Relaxed crystal structures

Cs8Zr4Ti10TaSiAsO35 (P1), relaxed in r2SCAN:
{"group": "P1", "cell": {"a": 15.182, "b": 7.426, "c": 10.875, "alpha": 90.22, "beta": 91.16, "gamma": 119.11}, "sites": [["Cs", "1a", 0.163, 0.62, 0.049], ["Cs", "1a", 0.1337, 0.5754, 0.4754], ["Cs", "1a", 0.3224, 0.2848, 0.5752], ["Cs", "1a", 0.326, 0.2841, 0.9487], ["Cs", "1a", 0.6679, 0.6273, 0.0656], ["Cs", "1a", 0.6783, 0.62, 0.44], ["Cs", "1a", 0.8275, 0.2847, 0.565], ["Cs", "1a", 0.8362, 0.295, 0.9472], ["Zr", "1a", 0.9951, 0.9607, 0.0131], ["Zr", "1a", 0.9895, 0.9556, 0.5011], ["Zr", "1a", 0.4998, 0.9618, -0.0057], ["Zr", "1a", 0.504, 0.9566, 0.5044], ["Ti", "1a", 0.1771, 0.2127, 0.2644], ["Ti", "1a", 0.401, 0.09, 0.2394], ["Ta", "1a", 0.432, 0.613, 0.2748], ["Ti", "1a", 0.6871, 0.19, 0.2522], ["Si", "1a", 0.8738, 0.0859, 0.2531], ["Ti", "1a", 0.9269, 0.5725, 0.2536], ["Ti", "1a", 0.3097, 0.7218, 0.7479], ["Ti", "1a", 0.1145, 0.8287, 0.7585], ["Ti", "1a", 0.0619, 0.3283, 0.7579], ["Ti", "1a", 0.8103, 0.7208, 0.7522], ["Ti", "1a", 0.62, 0.8279, 0.762], ["Ti", "1a", 0.5666, 0.3321, 0.7352], ["As", "1a", 0.23, 0.9601, 0.2892], ["O", "1a", 0.4573, 0.3838, 0.2544], ["O", "1a", 0.29, 0.4788, 0.2758], ["O", "1a", 0.7542, 0.0358, 0.2415], ["O", "1a", 0.9429, 0.34, 0.2567], ["O", "1a", 0.7878, 0.4597, 0.2481], ["O", "1a", 0.2486, 0.8846, 0.7615], ["O", "1a", 0.0344, 0.5441, 0.757], ["O", "1a", 0.2033, 0.4537, 0.7479], ["O", "1a", 0.7523, 0.89, 0.7519], ["O", "1a", 0.5387, 0.5455, 0.7496], ["O", "1a", 0.7054, 0.4517, 0.7429], ["O", "1a", 0.1156, 0.1816, 0.1178], ["O", "1a", 0.1027, 0.1764, 0.3964], ["O", "1a", 0.395, 0.0154, 0.0829], ["O", "1a", 0.4298, -0.0935, 0.3274], ["O", "1a", 0.4845, 0.7332, 0.1259], ["O", "1a", 0.5031, 0.692, 0.4259], ["O", "1a", 0.6079, 0.1694, 0.1229], ["O", "1a", 0.6301, 0.1589, 0.398], ["O", "1a", 0.8951, -0.0068, 0.1295], ["O", "1a", 0.8873, -0.0094, 0.3811], ["O", "1a", 0.98, 0.7098, 0.1163], ["O", "1a", 0.9742, 0.706, 0.3964], ["O", "1a", 0.3747, 0.7669, 0.6051], ["O", "1a", 0.386, 0.7392, 0.8798], ["O", "1a", 0.0959, 0.936, 0.6208], ["O", "1a", 0.0993, 0.9359, 0.8972], ["O", "1a", -0.002, 0.1847, 0.6229], ["O", "1a", 0.0083, 0.1982, 0.8965], ["O", "1a", 0.8743, 0.7452, 0.6129], ["O", "1a", 0.8774, 0.7494, 0.8936], ["O", "1a", 0.6019, 0.9642, 0.6385], ["O", "1a", 0.6112, 0.9218, 0.9095], ["O", "1a", 0.5087, 0.2116, 0.5885], ["O", "1a", 0.5154, 0.1825, 0.8685]]}

Cs8Hf2Zr2Ti11GeO35Te (P1), relaxed in r2SCANh:
{"group": "P1", "cell": {"a": 15.173, "b": 7.633, "c": 10.849, "alpha": 90.66, "beta": 90.53, "gamma": 120.54}, "sites": [["Cs", "1a", 0.1575, 0.598, 0.037], ["Cs", "1a", 0.1108, 0.5415, 0.4549], ["Cs", "1a", 0.326, 0.2932, 0.5613], ["Cs", "1a", 0.3201, 0.2729, 0.9356], ["Cs", "1a", 0.6592, 0.6222, 0.0472], ["Cs", "1a", 0.6587, 0.6102, 0.4295], ["Cs", "1a", 0.8188, 0.2777, 0.5589], ["Cs", "1a", 0.8325, 0.2965, 0.9282], ["Hf", "1a", 0.995, 0.9557, 0.9925], ["Hf", "1a", 0.9823, 0.9471, 0.4852], ["Zr", "1a", 0.4836, 0.9306, 0.9784], ["Zr", "1a", 0.4971, 0.9409, 0.4896], ["Ge", "1a", 0.1681, 0.1943, 0.247], ["Ti", "1a", 0.4333, 0.1161, 0.2047], ["Ti", "1a", 0.4206, 0.5679, 0.2428], ["Ti", "1a", 0.6726, 0.1801, 0.2419], ["Ti", "1a", 0.8654, 0.0813, 0.2351], ["Ti", "1a", 0.9172, 0.5731, 0.2321], ["Ti", "1a", 0.2996, 0.7104, 0.7249], ["Ti", "1a", 0.1057, 0.8141, 0.7389], ["Ti", "1a", 0.0536, 0.3191, 0.742], ["Ti", "1a", 0.8061, 0.7139, 0.7371], ["Ti", "1a", 0.6125, 0.809, 0.7512], ["Ti", "1a", 0.5627, 0.3214, 0.7357], ["Te", "1a", 0.2318, 0.9618, 0.2841], ["O", "1a", 0.4639, 0.3835, 0.2159], ["O", "1a", 0.2793, 0.4452, 0.2518], ["O", "1a", 0.7312, 0.0235, 0.2132], ["O", "1a", 0.9435, 0.3626, 0.2374], ["O", "1a", 0.7746, 0.4442, 0.2202], ["O", "1a", 0.2397, 0.8686, 0.7354], ["O", "1a", 0.0266, 0.5303, 0.7419], ["O", "1a", 0.1946, 0.4443, 0.7271], ["O", "1a", 0.746, 0.8728, 0.7462], ["O", "1a", 0.533, 0.5284, 0.7463], ["O", "1a", 0.7031, 0.4447, 0.7379], ["O", "1a", 0.1098, 0.1744, 0.1041], ["O", "1a", 0.0902, 0.1673, 0.372], ["O", "1a", 0.3765, 0.978, 0.0637], ["O", "1a", 0.4309, 0.9865, 0.3401], ["O", "1a", 0.4651, 0.7154, 0.1066], ["O", "1a", 0.4839, 0.6939, 0.3841], ["O", "1a", 0.5668, 0.1484, 0.1394], ["O", "1a", 0.6363, 0.1573, 0.396], ["O", "1a", 0.8866, 0.9718, 0.1019], ["O", "1a", 0.8733, 0.9767, 0.3778], ["O", "1a", 0.9743, 0.7123, 0.097], ["O", "1a", 0.9618, 0.708, 0.3742], ["O", "1a", 0.3652, 0.7453, 0.5846], ["O", "1a", 0.3771, 0.7304, 0.8561], ["O", "1a", 0.0837, 0.9155, 0.6029], ["O", "1a", 0.0984, 0.93, 0.8782], ["O", "1a", 0.9911, 0.1684, 0.6088], ["O", "1a", 0.0069, 0.1906, 0.8824], ["O", "1a", 0.8639, 0.7357, 0.5927], ["O", "1a", 0.8811, 0.7477, 0.8709], ["O", "1a", 0.5938, 0.9156, 0.6168], ["O", "1a", 0.6035, 0.9191, 0.8944], ["O", "1a", 0.5075, 0.1842, 0.595], ["O", "1a", 0.5156, 0.1807, 0.8718]]}

Cs2ZrTi3O9 (P63/m), relaxed in r2SCANh:
{"group": "P6_3/m", "cell": {"a": 7.509, "c": 10.897}, "sites": [["Cs", "4f", "1/3", "2/3", 0.0597], ["Zr", "2b", 0, 0, 0], ["Ti", "6h", 0.3731, 0.2413, 0.25], ["O", "6h", 0.4905, 0.0758, 0.25], ["O", "12i", 0.2356, 0.2152, 0.1123]]}

Cs8Hf2Zr2Ti11GeO35Te (P1), relaxed in r2SCAN:
{"group": "P1", "cell": {"a": 15.195, "b": 7.645, "c": 10.871, "alpha": 90.66, "beta": 90.55, "gamma": 120.54}, "sites": [["Cs", "1a", 0.1575, 0.598, 0.037], ["Cs", "1a", 0.1114, 0.5416, 0.4554], ["Cs", "1a", 0.3262, 0.2935, 0.5614], ["Cs", "1a", 0.3205, 0.2732, 0.9357], ["Cs", "1a", 0.6594, 0.6222, 0.047], ["Cs", "1a", 0.659, 0.6097, 0.4296], ["Cs", "1a", 0.819, 0.2774, 0.5587], ["Cs", "1a", 0.8327, 0.2965, 0.9284], ["Hf", "1a", 0.9952, 0.9554, 0.9926], ["Hf", "1a", 0.9827, 0.9468, 0.4853], ["Zr", "1a", 0.484, 0.9305, 0.9781], ["Zr", "1a", 0.4971, 0.9408, 0.4894], ["Ge", "1a", 0.1683, 0.194, 0.247], ["Ti", "1a", 0.4336, 0.1156, 0.2042], ["Ti", "1a", 0.4211, 0.5683, 0.2431], ["Ti", "1a", 0.673, 0.1805, 0.2418], ["Ti", "1a", 0.8657, 0.0808, 0.2353], ["Ti", "1a", 0.9178, 0.573, 0.2321], ["Ti", "1a", 0.2998, 0.7099, 0.725], ["Ti", "1a", 0.1061, 0.8142, 0.739], ["Ti", "1a", 0.0536, 0.3187, 0.7421], ["Ti", "1a", 0.8064, 0.7134, 0.737], ["Ti", "1a", 0.613, 0.8096, 0.7512], ["Ti", "1a", 0.5627, 0.3215, 0.7353], ["Te", "1a", 0.2323, 0.9616, 0.2846], ["O", "1a", 0.4642, 0.3834, 0.2159], ["O", "1a", 0.2795, 0.4458, 0.2521], ["O", "1a", 0.7312, 0.0226, 0.2135], ["O", "1a", 0.9443, 0.3624, 0.2375], ["O", "1a", 0.7751, 0.4449, 0.22], ["O", "1a", 0.2404, 0.8692, 0.736], ["O", "1a", 0.0264, 0.53, 0.742], ["O", "1a", 0.1948, 0.4434, 0.7273], ["O", "1a", 0.7467, 0.8735, 0.7457], ["O", "1a", 0.533, 0.5287, 0.7462], ["O", "1a", 0.7033, 0.4438, 0.7376], ["O", "1a", 0.1101, 0.1747, 0.1038], ["O", "1a", 0.0903, 0.1671, 0.3722], ["O", "1a", 0.3765, 0.9776, 0.063], ["O", "1a", 0.4305, 0.9836, 0.3392], ["O", "1a", 0.4659, 0.716, 0.1066], ["O", "1a", 0.4847, 0.6937, 0.3849], ["O", "1a", 0.5673, 0.1489, 0.1389], ["O", "1a", 0.6363, 0.1583, 0.3959], ["O", "1a", 0.8867, 0.9704, 0.102], ["O", "1a", 0.8733, 0.9757, 0.3783], ["O", "1a", 0.9752, 0.7125, 0.0968], ["O", "1a", 0.9626, 0.708, 0.3746], ["O", "1a", 0.3652, 0.7448, 0.5842], ["O", "1a", 0.3778, 0.7293, 0.856], ["O", "1a", 0.0844, 0.9162, 0.6028], ["O", "1a", 0.0987, 0.9304, 0.8784], ["O", "1a", 0.991, 0.1677, 0.6087], ["O", "1a", 0.0067, 0.19, 0.8827], ["O", "1a", 0.8646, 0.7349, 0.5927], ["O", "1a", 0.8813, 0.747, 0.8712], ["O", "1a", 0.5942, 0.917, 0.6168], ["O", "1a", 0.6045, 0.9203, 0.8946], ["O", "1a", 0.5071, 0.1843, 0.5943], ["O", "1a", 0.5155, 0.1802, 0.8714]]}
